Relaxed surfaces of BiLiTe2 (Fdd2)

Miller indices refer to the conventional cell with roughly a = 12.4 Å, b = 8.8 Å, c = 8.8 Å. A slab's termination, or an adsorbate's site, needn't be the most stable one. Unless it was free, the lattice is the bulk crystal's, which may come from another functional.

A (011) slab (8 Bi, 8 Li and 16 Te atoms), relaxed in r2SCAN+rVV10 with the first 16 atoms held:
32
Lattice="6.2229 0 0 0 12.378 0 0 0 24.0073" pbc="T T F"
Bi 3.216 6.189 10.341
Bi 0.105 9.284 10.341
Li 3.106 0 10.449
Li 6.218 3.095 10.449
Te 6.11 0.03 10.503
Te 2.998 3.064 10.503
Te 6.161 6.159 10.556
Te 3.049 9.314 10.556
Bi 0.046 0 13.452
Bi 3.158 3.095 13.452
Te 2.94 6.219 13.614
Li 6.159 6.189 13.56
Li 3.048 9.284 13.56
Te 6.051 9.253 13.614
Te 6.102 3.125 13.666
Te 2.991 12.348 13.666
Te 6.138 3.141 7.382
Te 3.094 6.216 7.404
Te 6.206 9.257 7.404
Te 3.027 12.331 7.382
Bi 0.125 0.047 7.577
Bi 3.237 3.048 7.577
Li 0.093 6.238 7.709
Li 3.204 9.234 7.709
Li 3.098 0.006 16.441
Li 6.21 3.088 16.441
Te 6.099 0.028 16.462
Te 2.988 3.066 16.462
Bi 3.191 6.174 16.504
Bi 0.08 9.299 16.504
Te 6.074 6.135 16.681
Te 2.962 9.337 16.681

A (100) slab (6 Bi, 6 Li and 12 Te atoms), relaxed in r2SCAN+rVV10:
24
Lattice="6.2229 0 0 -0.1171 6.2218 0 0 0 29.993" pbc="T T F"
Te -0.032 3.075 7.167
Te 3.068 6.213 7.226
Li 6.166 0.083 7.422
Bi 2.769 3.254 7.493
Li 6.102 3.132 10.039
Bi 2.956 0.126 10.256
Te 3.143 3.122 10.41
Te -0.074 6.154 10.353
Te -0.005 3.123 13.404
Te 3.028 6.159 13.436
Bi 6.062 0.19 13.502
Li 2.974 3.169 13.622
Li 3.032 0.058 16.371
Bi 6.004 3.301 16.491
Te 0.053 0.012 16.589
Te 3.086 3.048 16.557
Te 3.202 0.011 19.583
Te -0.016 3.043 19.64
Bi 2.898 3.237 19.737
Li 6.16 0.021 19.954
Bi 2.828 0.143 22.5
Li 6.107 3.194 22.571
Te 3.127 3.102 22.767
Te -0.09 6.185 22.826

A (011) slab (8 Bi, 8 Li and 16 Te atoms), relaxed in r2SCAN+rVV10 with the first 8 atoms held:
32
Lattice="6.2229 0 0 0 12.378 0 0 0 27.0104" pbc="T T F"
Bi 3.216 6.189 13.344
Bi 0.105 9.284 13.344
Li 3.106 0 13.452
Te 6.11 0.03 13.507
Te 2.998 3.064 13.507
Li 6.218 3.095 13.452
Te 6.161 6.159 13.559
Te 3.049 9.314 13.559
Te 3.152 3.2 7.209
Te 0.04 12.273 7.209
Li 3.379 0.44 7.59
Li 0.268 2.654 7.59
Bi 3.231 3.11 10.018
Bi 0.119 12.363 10.018
Te 6.203 3.137 10.5
Te 3.106 6.247 10.454
Te 6.218 9.226 10.454
Te 3.092 12.335 10.5
Li 0.082 6.146 10.668
Li 3.193 9.327 10.668
Bi 6.184 0.103 16.391
Bi 3.073 2.992 16.391
Li 6.137 6.182 16.436
Li 3.025 9.291 16.436
Te 2.947 6.252 16.703
Te 6.058 9.22 16.703
Te 6.024 3.123 16.844
Te 2.912 12.35 16.844
Bi 3.036 6.163 19.55
Bi 6.147 9.309 19.55
Te 6.017 6.497 20.026
Te 2.906 8.976 20.026

A (111) slab (6 Bi, 6 Li and 12 Te atoms), relaxed in r2SCAN+rVV10 with the first 11 atoms held:
24
Lattice="6.2229 0 0 -3.0529 6.9269 0 0 0 29.8563" pbc="T T F"
Te -0.003 2.767 11.508
Li 0.053 5.553 12.789
Te 3.057 5.556 12.852
Te 2.998 1.34 14.214
Li -0.005 1.391 14.179
Bi 3.216 4.205 15.472
Te -0.062 4.081 15.65
Bi 3.158 0.043 16.862
Te 3.049 6.9 17.067
Li -0.064 2.759 18.348
Te 2.94 2.761 18.411
Te 0.088 1.438 7.175
Li 3.392 1.456 7.638
Te 3.171 4.188 8.561
Li 0.155 3.781 8.767
Bi 0.15 0.174 9.706
Te 0.068 6.859 10.091
Bi 3.26 2.857 11.128
Li 3.03 5.447 19.614
Te -0.212 5.505 19.839
Bi 3.034 1.612 21.053
Te -0.2 1.379 21.464
Bi -0.016 4.121 22.355
Te 2.922 4.302 22.419
